Relaxed structures: Pm-3m NbIr3(111) on P42/mnm TaO2(100)

1 cell of NbIr3(111) on 2 of TaO2(100), with [1-10] along [001]; the film is strained by +3.9% and +3.8% in the plane and −1.5% along its normal. The learned potential PET-MAD placed the film on the substrate, for up to three pairs of terminations. DFT then relaxed up to 6 Å on each side of the interface, with the rest of the substrate held and the rest of the film rigid, and the same atoms of each slab alone.

The interface (18 Ir, 6 Nb, 20 O and 10 Ta atoms), relaxed in r2SCAN+rVV10:
54
Lattice="-5.7068 0 0 -2.8534 -4.948 0 0 0 38.4" pbc="T T F"
O -7.13 -4.563 6.979
O -4.277 -4.563 6.979
Ta -5.702 -0.053 8.216
Ta -2.848 -0.053 8.216
O -4.277 -1.332 8.909
O -1.424 -1.332 8.909
O -5.711 -3.665 9.566
O -2.858 -3.665 9.566
Ta -7.134 -2.494 10.592
Ta -4.281 -2.494 10.592
O -5.711 -1.332 11.562
O -2.858 -1.332 11.562
O -7.136 -3.845 12.013
O -4.283 -3.845 12.013
Ta -2.853 0 13.058
Ta 0 0 13.058
O -4.281 -1.176 13.997
O -1.429 -1.163 14.016
O -5.721 -3.582 14.544
O -2.844 -3.583 14.545
Ta -4.281 -2.466 15.528
Ta -1.428 -2.461 15.541
O -5.7 -1.37 16.34
O -2.864 -1.37 16.343
O -7.134 -3.829 17.066
O -4.283 -3.813 17.054
Ta -5.7 -4.786 18.182
Ta -2.861 -4.778 18.184
O -1.425 -1.175 18.436
O -4.285 -1.171 18.517
Ir -5.752 -3.804 20.442
Ir -2.84 -3.807 20.446
Ir -1.438 -1.398 20.515
Nb -4.289 -1.465 20.573
Nb -4.298 -4.665 22.61
Ir -7.149 -4.654 22.679
Ir -5.722 -2.141 22.704
Ir -2.865 -2.139 22.704
Nb -7.148 -3.014 24.941
Ir -4.299 -2.999 24.894
Ir -5.715 -0.505 24.895
Ir -2.874 -0.508 24.897
Ir -5.723 -3.825 27.089
Ir -2.867 -3.824 27.09
Nb -4.296 -1.351 27.087
Ir -1.442 -1.351 27.089
Ir -7.147 -4.644 29.32
Ir -5.727 -2.18 29.321
Ir -2.863 -2.179 29.32
Nb -4.3 -4.65 29.362
Nb -7.143 -3.001 31.438
Ir -4.295 -3.065 31.454
Ir -5.772 -0.496 31.453
Ir -2.811 -0.5 31.454

The strained slab of Pm-3m NbIr3(111) alone (18 Ir and 6 Nb atoms), relaxed in r2SCAN+rVV10:
24
Lattice="-5.7068 0 0 -2.8534 -4.948 0 0 0 24" pbc="T T F"
Ir -5.665 -3.842 6.567
Ir -2.917 -3.846 6.566
Nb -4.283 -1.336 6.576
Ir -1.433 -1.281 6.567
Nb -4.295 -4.642 8.631
Ir -7.147 -4.658 8.683
Ir -5.706 -2.16 8.684
Ir -2.881 -2.16 8.682
Nb -7.142 -2.989 10.928
Ir -4.291 -2.979 10.901
Ir -5.707 -0.525 10.901
Ir -2.87 -0.522 10.899
Ir -5.72 -3.818 13.092
Ir -2.865 -3.817 13.094
Nb -4.293 -1.344 13.091
Ir -1.439 -1.344 13.092
Ir -7.144 -4.638 15.324
Ir -5.724 -2.174 15.324
Ir -2.861 -2.172 15.323
Nb -4.298 -4.643 15.365
Nb -7.14 -2.994 17.441
Ir -4.292 -3.058 17.457
Ir -5.769 -0.489 17.457
Ir -2.808 -0.493 17.457
